Relaxed crystal structures

RbNaCa2I6 (P-31m), relaxed in r2SCAN+rVV10:
{"group": "P-31m", "cell": {"a": 7.794, "c": 8.491}, "sites": [["Rb", "1b", 0, 0, 0.5], ["Na", "1a", 0, 0, 0], ["Ca", "2c", "1/3", "2/3", 0], ["I", "6k", 0.3431, 0, 0.2108]]}

RbLiCa2I6 (P-1), relaxed in r2SCAN+rVV10:
{"group": "P-1", "cell": {"a": 8.026, "b": 8.003, "c": 15.25, "alpha": 95.23, "beta": 94.4, "gamma": 120.24}, "sites": [["Rb", "2i", 0.3271, 0.1563, 0.4715], ["Li", "2i", 0.2098, 0.0242, 0.0773], ["Ca", "2i", 0.5729, 0.7347, 0.2248], ["Ca", "2i", 0.9129, 0.414, 0.2289], ["I", "2i", 0.8773, 0.0393, 0.1132], ["I", "2i", 0.2085, 0.6955, 0.1145], ["I", "2i", 0.5525, 0.3764, 0.1142], ["I", "2i", 0.6626, 0.1127, 0.3484], ["I", "2i", 0.2822, 0.4931, 0.3516], ["I", "2i", 0.904, 0.7409, 0.3509]]}

RbNaCa2I6 (R-3), relaxed in r2SCAN+rVV10:
{"group": "R-3", "cell": {"a": 7.981, "c": 46.16}, "sites": [["Rb", "6c", "2/3", "1/3", 0.1593], ["Na", "6c", "2/3", "1/3", 0.0079], ["Ca", "6c", 0, 0, 0.0744], ["Ca", "6c", "1/3", "2/3", 0.0793], ["I", "18f", 0.0298, 0.3255, 0.1162], ["I", "18f", 0.3197, 0.345, 0.0384]]}

RbLiMg2I6 (P-31m), relaxed in r2SCAN+rVV10:
{"group": "P-31m", "cell": {"a": 7.317, "c": 8.516}, "sites": [["Rb", "1b", 0, 0, 0.5], ["Li", "1a", 0, 0, 0], ["Mg", "2c", "1/3", "2/3", 0], ["I", "6k", 0.3443, 0, 0.1949]]}

Rb2NaLiCa4I12 (C2/m), relaxed in r2SCAN+rVV10:
{"group": "C2/m", "cell": {"a": 15.669, "b": 9.043, "c": 24.605, "beta": 102.39}, "sites": [["Rb", "4i", 0.0633, 0, 0.1781], ["Rb", "4i", 0.7244, 0, 0.1812], ["Na", "2a", 0, 0, 0], ["Na", "2b", 0, 0.5, 0], ["Li", "4i", 0.8134, 0, 0.4423], ["Ca", "4e", 0.25, 0.25, 0], ["Ca", "4i", 0.2868, 0, 0.3557], ["Ca", "8j", 0.0338, 0.2522, 0.3551], ["I", "4i", 0.3539, 0, 0.0733], ["I", "4i", 0.8568, 0, 0.0754], ["I", "8j", 0.111, 0.2499, 0.0742], ["I", "4i", 0.4258, 0, 0.2795], ["I", "4i", 0.9309, 0, 0.282], ["I", "8j", 0.6767, 0.2533, 0.2839], ["I", "4i", 0.1429, 0, 0.4293], ["I", "4i", 0.6363, 0, 0.4287], ["I", "8j", 0.8959, 0.258, 0.4286]]}

Rb2NaLiCa4I12 (C2/m), relaxed in r2SCAN+rVV10:
{"group": "C2/m", "cell": {"a": 15.619, "b": 9.05, "c": 24.229, "beta": 95.83}, "sites": [["Rb", "4i", 0.0244, 0, 0.1782], ["Rb", "4i", 0.3656, 0, 0.1803], ["Na", "2a", 0, 0, 0], ["Na", "2b", 0, 0.5, 0], ["Li", "4i", 0.3965, 0, 0.4505], ["Ca", "4e", 0.25, 0.25, 0], ["Ca", "4i", 0.89, 0, 0.3548], ["Ca", "8j", 0.1409, 0.2475, 0.3552], ["I", "4i", 0.6824, 0, 0.0731], ["I", "4i", 0.1804, 0, 0.0752], ["I", "8j", 0.926, 0.2496, 0.0741], ["I", "4i", 0.7099, 0, 0.2811], ["I", "4i", 0.2094, 0, 0.2814], ["I", "8j", 0.4631, 0.2514, 0.2834], ["I", "4i", 0.0683, 0, 0.4275], ["I", "4i", 0.5699, 0, 0.4298], ["I", "8j", 0.3149, 0.2621, 0.4287]]}

Rb2NaLiCa4I12 (C2/m), relaxed in r2SCAN:
{"group": "C2/m", "cell": {"a": 15.821, "b": 9.15, "c": 24.594, "beta": 95.72}, "sites": [["Rb", "4i", 0.0237, 0, 0.1773], ["Rb", "4i", 0.3649, 0, 0.1811], ["Na", "2a", 0, 0, 0], ["Na", "2b", 0, 0.5, 0], ["Li", "4i", 0.3961, 0, 0.4514], ["Ca", "4e", 0.25, 0.25, 0], ["Ca", "4i", 0.8892, 0, 0.3549], ["Ca", "8j", 0.1397, 0.2469, 0.3553], ["I", "4i", 0.682, 0, 0.0708], ["I", "4i", 0.1806, 0, 0.0743], ["I", "8j", 0.9245, 0.2496, 0.0735], ["I", "4i", 0.7094, 0, 0.2837], ["I", "4i", 0.2061, 0, 0.2815], ["I", "8j", 0.4636, 0.2546, 0.2836], ["I", "4i", 0.0668, 0, 0.4259], ["I", "4i", 0.5692, 0, 0.4295], ["I", "8j", 0.3138, 0.2598, 0.4267]]}

RbNaCa2I6 (C2/m), relaxed in r2SCAN+rVV10:
{"group": "C2/m", "cell": {"a": 15.656, "b": 9.035, "c": 24.412, "beta": 95.65}, "sites": [["Rb", "4i", 0.0284, 0, 0.1765], ["Rb", "4i", 0.6933, 0, 0.1792], ["Na", "2a", 0, 0, 0], ["Na", "2b", 0, 0.5, 0], ["Na", "4i", 0.7357, 0, 0.4864], ["Ca", "4e", 0.25, 0.25, 0], ["Ca", "4i", 0.2207, 0, 0.348], ["Ca", "8j", 0.9715, 0.2525, 0.3533], ["I", "4i", 0.3404, 0, 0.0725], ["I", "4i", 0.8431, 0, 0.0743], ["I", "8j", 0.0974, 0.2498, 0.0737], ["I", "4i", 0.3772, 0, 0.277], ["I", "4i", 0.8794, 0, 0.2822], ["I", "8j", 0.624, 0.2516, 0.2797], ["I", "4i", 0.0693, 0, 0.4257], ["I", "4i", 0.5567, 0, 0.4246], ["I", "8j", 0.8155, 0.261, 0.4247]]}

Rb2NaLiSr4I12 (C2/m), relaxed in r2SCAN+rVV10:
{"group": "C2/m", "cell": {"a": 16.169, "b": 9.413, "c": 24.293, "beta": 96.01}, "sites": [["Rb", "4i", 0.0233, 0, 0.1765], ["Rb", "4i", 0.3679, 0, 0.1782], ["Na", "2a", 0, 0, 0], ["Na", "2b", 0, 0.5, 0], ["Li", "4i", 0.3984, 0, 0.4509], ["Sr", "4e", 0.25, 0.25, 0], ["Sr", "4i", 0.8912, 0, 0.3542], ["Sr", "8j", 0.1424, 0.2476, 0.3539], ["I", "4i", 0.678, 0, 0.0748], ["I", "4i", 0.1787, 0, 0.0777], ["I", "8j", 0.931, 0.2497, 0.0743], ["I", "4i", 0.711, 0, 0.2768], ["I", "4i", 0.2092, 0, 0.2754], ["I", "8j", 0.4631, 0.2512, 0.2783], ["I", "4i", 0.0705, 0, 0.4297], ["I", "4i", 0.5671, 0, 0.4302], ["I", "8j", 0.3193, 0.2543, 0.4302]]}

Rb2NaLiCa4I12 (P21/c), relaxed in r2SCAN+rVV10:
{"group": "P2_1/a", "cell": {"a": 14.159, "b": 16.79, "c": 13.457, "beta": 89.45}, "sites": [["Rb", "4e", 0.7617, 0.6739, 0.4034], ["Rb", "4e", 0.7645, 0.6755, 0.762], ["Ca", "4e", 0.4149, 0.0964, 0.0814], ["Ca", "4e", 0.4166, 0.0974, 0.4163], ["Na", "4e", 0.4161, 0.0941, 0.7557], ["Ca", "4e", 0.4482, 0.6142, 0.0805], ["Ca", "4e", 0.4438, 0.607, 0.4158], ["Li", "4e", 0.4466, 0.5954, 0.7644], ["I", "4e", 0.1979, 0.1457, 0.0896], ["I", "4e", 0.2035, 0.1553, 0.4174], ["I", "4e", 0.1991, 0.1486, 0.7496], ["I", "4e", 0.1232, 0.4669, 0.0772], ["I", "4e", 0.1249, 0.4683, 0.4196], ["I", "4e", 0.1241, 0.475, 0.7485], ["I", "4e", 0.536, 0.7821, 0.0818], ["I", "4e", 0.5263, 0.7828, 0.4162], ["I", "4e", 0.5286, 0.7819, 0.7504], ["I", "4e", 0.4095, 0.4304, 0.0884], ["I", "4e", 0.4104, 0.4234, 0.4147], ["I", "4e", 0.4078, 0.4294, 0.75]]}

Rb2NaCa4CuI12 (C2/m), relaxed in r2SCAN+rVV10:
{"group": "C2/m", "cell": {"a": 15.528, "b": 8.967, "c": 24.171, "beta": 95.95}, "sites": [["Rb", "4i", 0.0253, 0, 0.1797], ["Rb", "4i", 0.3661, 0, 0.1817], ["Na", "2a", 0, 0, 0], ["Na", "2b", 0, 0.5, 0], ["Cu", "4i", 0.4016, 0, 0.4518], ["Ca", "4e", 0.25, 0.25, 0], ["Ca", "4i", 0.8932, 0, 0.3581], ["Ca", "8j", 0.1429, 0.2466, 0.3584], ["I", "4i", 0.6823, 0, 0.074], ["I", "4i", 0.1804, 0, 0.0759], ["I", "8j", 0.9265, 0.2497, 0.0748], ["I", "4i", 0.7127, 0, 0.2848], ["I", "4i", 0.211, 0, 0.2833], ["I", "8j", 0.465, 0.2503, 0.2857], ["I", "4i", 0.0708, 0, 0.4312], ["I", "4i", 0.5668, 0, 0.4332], ["I", "8j", 0.3212, 0.2489, 0.4306]]}

Rb2NaLiYb4I12 (C2/m), relaxed in r2SCAN+rVV10:
{"group": "C2/m", "cell": {"a": 15.516, "b": 8.975, "c": 24.27, "beta": 95.74}, "sites": [["Rb", "4i", 0.0248, 0, 0.1787], ["Rb", "4i", 0.365, 0, 0.18], ["Na", "2a", 0, 0, 0], ["Na", "2b", 0, 0.5, 0], ["Li", "4i", 0.3963, 0, 0.451], ["Yb", "4e", 0.25, 0.25, 0], ["Yb", "4i", 0.8899, 0, 0.3547], ["Yb", "8j", 0.1406, 0.2478, 0.3552], ["I", "4i", 0.6823, 0, 0.0734], ["I", "4i", 0.1805, 0, 0.0749], ["I", "8j", 0.9258, 0.2494, 0.0741], ["I", "4i", 0.7102, 0, 0.2812], ["I", "4i", 0.2101, 0, 0.2821], ["I", "8j", 0.4627, 0.2501, 0.2838], ["I", "4i", 0.0678, 0, 0.4275], ["I", "4i", 0.5701, 0, 0.4296], ["I", "8j", 0.3144, 0.263, 0.4289]]}

Rb2KNaCa4I12 (C2/m), relaxed in r2SCAN+rVV10:
{"group": "C2/m", "cell": {"a": 15.669, "b": 9.043, "c": 25.211, "beta": 90.14}, "sites": [["Rb", "4i", 0.0039, 0, 0.1699], ["Rb", "4i", 0.664, 0, 0.1726], ["Na", "2a", 0, 0, 0], ["Na", "2b", 0, 0.5, 0], ["K", "4i", 0.6664, 0, 0.4962], ["Ca", "4e", 0.25, 0.25, 0], ["Ca", "4i", 0.1666, 0, 0.3392], ["Ca", "8j", 0.9163, 0.2497, 0.3387], ["I", "4i", 0.3295, 0, 0.0698], ["I", "4i", 0.8317, 0, 0.0719], ["I", "8j", 0.0862, 0.2498, 0.0707], ["I", "4i", 0.3327, 0, 0.2678], ["I", "4i", 0.8364, 0, 0.2689], ["I", "8j", 0.5823, 0.2526, 0.2707], ["I", "4i", 0.9998, 0, 0.4096], ["I", "4i", 0.4955, 0, 0.4084], ["I", "8j", 0.7523, 0.2556, 0.4085]]}

Rb4Na3LiCa8I24 (Cm), relaxed in r2SCAN+rVV10:
{"group": "Cm", "cell": {"a": 15.647, "b": 9.044, "c": 24.253, "beta": 96.06}, "sites": [["Rb", "2a", 0.0244, 0, 0.1782], ["Rb", "2a", 0.3644, 0, 0.1809], ["Rb", "2a", 0.9729, 0, 0.8217], ["Rb", "2a", 0.632, 0, 0.821], ["Na", "2a", -0.0017, 0, 0.0002], ["Na", "2a", 0.4979, 0, -0.0005], ["Na", "2a", 0.6066, 0, 0.6342], ["Li", "2a", 0.4054, 0, 0.4415], ["Ca", "4b", 0.2487, 0.2494, -0.0006], ["Ca", "2a", 0.8908, 0, 0.3543], ["Ca", "4b", 0.1414, 0.2506, 0.3544], ["Ca", "2a", 0.1091, 0, 0.64], ["Ca", "4b", 0.853, 0.2524, 0.6396], ["I", "2a", 0.6808, 0, 0.0713], ["I", "2a", 0.1792, 0, 0.074], ["I", "4b", 0.9244, 0.2499, 0.073], ["I", "2a", 0.712, 0, 0.2791], ["I", "2a", 0.209, 0, 0.2806], ["I", "4b", 0.4633, 0.252, 0.282], ["I", "2a", 0.0696, 0, 0.4262], ["I", "2a", 0.5765, 0, 0.4282], ["I", "4b", 0.3171, 0.2595, 0.4276], ["I", "2a", 0.3154, 0, 0.9255], ["I", "2a", 0.8178, 0, 0.9237], ["I", "4b", 0.0718, 0.2489, 0.925], ["I", "2a", 0.2864, 0, 0.7176], ["I", "2a", 0.7871, 0, 0.7169], ["I", "4b", 0.5332, 0.2513, 0.715], ["I", "2a", 0.928, 0, 0.5716], ["I", "2a", 0.4245, 0, 0.5682], ["I", "4b", 0.6788, 0.2556, 0.5697]]}

Rb2NaCa4CuI12 (C2/m), relaxed in r2SCAN:
{"group": "C2/m", "cell": {"a": 15.732, "b": 9.075, "c": 24.49, "beta": 95.98}, "sites": [["Rb", "4i", 0.0253, 0, 0.179], ["Rb", "4i", 0.3661, 0, 0.1827], ["Na", "2a", 0, 0, 0], ["Na", "2b", 0, 0.5, 0], ["Cu", "4i", 0.4028, 0, 0.4514], ["Ca", "4e", 0.25, 0.25, 0], ["Ca", "4i", 0.8939, 0, 0.3587], ["Ca", "8j", 0.1429, 0.2459, 0.3592], ["I", "4i", 0.6822, 0, 0.0718], ["I", "4i", 0.181, 0, 0.075], ["I", "8j", 0.9253, 0.2497, 0.0743], ["I", "4i", 0.7131, 0, 0.2882], ["I", "4i", 0.2085, 0, 0.2838], ["I", "8j", 0.4667, 0.2538, 0.2862], ["I", "4i", 0.0708, 0, 0.4304], ["I", "4i", 0.5669, 0, 0.4337], ["I", "8j", 0.3221, 0.246, 0.4291]]}

Rb2NaLiSrCa3I12 (C2), relaxed in r2SCAN+rVV10:
{"group": "C2", "cell": {"a": 15.745, "b": 9.163, "c": 24.635, "beta": 102.61}, "sites": [["Rb", "4c", 0.3116, -0.0047, 0.1754], ["Rb", "4c", 0.9742, 0, 0.1781], ["Na", "4c", 0.2529, -0.0024, -0.0055], ["Li", "4c", 0.0788, -0.0007, 0.4497], ["Ca", "2a", 0, 0.2579, 0], ["Ca", "2a", 0, 0.7378, 0], ["Ca", "4c", 0.5366, -0.0013, 0.3532], ["Sr", "4c", 0.2861, 0.2469, 0.3541], ["Ca", "4c", 0.2861, 0.7507, 0.354], ["I", "4c", 0.6037, -0.0022, 0.0768], ["I", "4c", 0.1048, -0.0021, 0.0713], ["I", "4c", 0.3608, 0.2466, 0.0732], ["I", "4c", 0.3605, 0.7488, 0.0728], ["I", "4c", 0.6768, 0.0073, 0.2782], ["I", "4c", 0.1788, 0.9888, 0.2781], ["I", "4c", 0.9275, 0.2509, 0.2818], ["I", "4c", 0.9316, 0.7415, 0.2786], ["I", "4c", 0.398, 0.9899, 0.4274], ["I", "4c", 0.8965, 0.0071, 0.4304], ["I", "4c", 0.1437, 0.2645, 0.4299], ["I", "4c", 0.148, 0.7376, 0.4273]]}

Rb4Na2Li2SrCa7I24 (P1), relaxed in r2SCAN+rVV10:
{"group": "P1", "cell": {"a": 9.093, "b": 9.047, "c": 24.622, "alpha": 100.82, "beta": 100.89, "gamma": 60.26}, "sites": [["Rb", "1a", 0.316, 0.307, 0.176], ["Rb", "1a", 0.9726, 0.9759, 0.1782], ["Rb", "1a", 0.688, 0.6889, 0.8235], ["Rb", "1a", 0.0246, 0.0233, 0.8206], ["Na", "1a", 0.2527, 0.252, 0.9942], ["Na", "1a", 0.7478, 0.7452, 0.0048], ["Li", "1a", 0.0809, 0.0771, 0.4524], ["Li", "1a", 0.9188, 0.9244, 0.5526], ["Sr", "1a", 0.0386, 0.5337, 0.3558], ["Ca", "1a", 0.7403, 0.2589, -0.0006], ["Ca", "1a", 0.2603, 0.7389, -0.0002], ["Ca", "1a", 0.5371, 0.535, 0.354], ["Ca", "1a", 0.5348, 0.0369, 0.3548], ["Ca", "1a", 0.4615, 0.4635, 0.6467], ["Ca", "1a", 0.9597, 0.4664, 0.6458], ["Ca", "1a", 0.4648, 0.9617, 0.6466], ["I", "1a", 0.6043, 0.6032, 0.0768], ["I", "1a", 0.1049, 0.1049, 0.0713], ["I", "1a", 0.1124, 0.6082, 0.0732], ["I", "1a", 0.6098, 0.1103, 0.0726], ["I", "1a", 0.6698, 0.6829, 0.2788], ["I", "1a", 0.1891, 0.168, 0.2788], ["I", "1a", 0.6773, 0.1771, 0.2825], ["I", "1a", 0.188, 0.6745, 0.2796], ["I", "1a", 0.4083, 0.3881, 0.4291], ["I", "1a", 0.8874, 0.9057, 0.4325], ["I", "1a", 0.8781, 0.408, 0.4315], ["I", "1a", 0.4099, 0.8861, 0.4282], ["I", "1a", 0.3963, 0.3944, 0.9224], ["I", "1a", 0.8957, 0.893, 0.928], ["I", "1a", 0.8883, 0.3891, 0.926], ["I", "1a", 0.3901, 0.887, 0.9262], ["I", "1a", 0.3172, 0.3209, 0.7201], ["I", "1a", 0.8181, 0.8197, 0.7192], ["I", "1a", 0.3247, 0.8197, 0.7187], ["I", "1a", 0.8183, 0.3252, 0.7181], ["I", "1a", 0.6033, 0.6059, 0.5743], ["I", "1a", 0.1058, 0.1044, 0.5723], ["I", "1a", 0.1122, 0.5896, 0.5726], ["I", "1a", 0.5864, 0.1136, 0.5729]]}
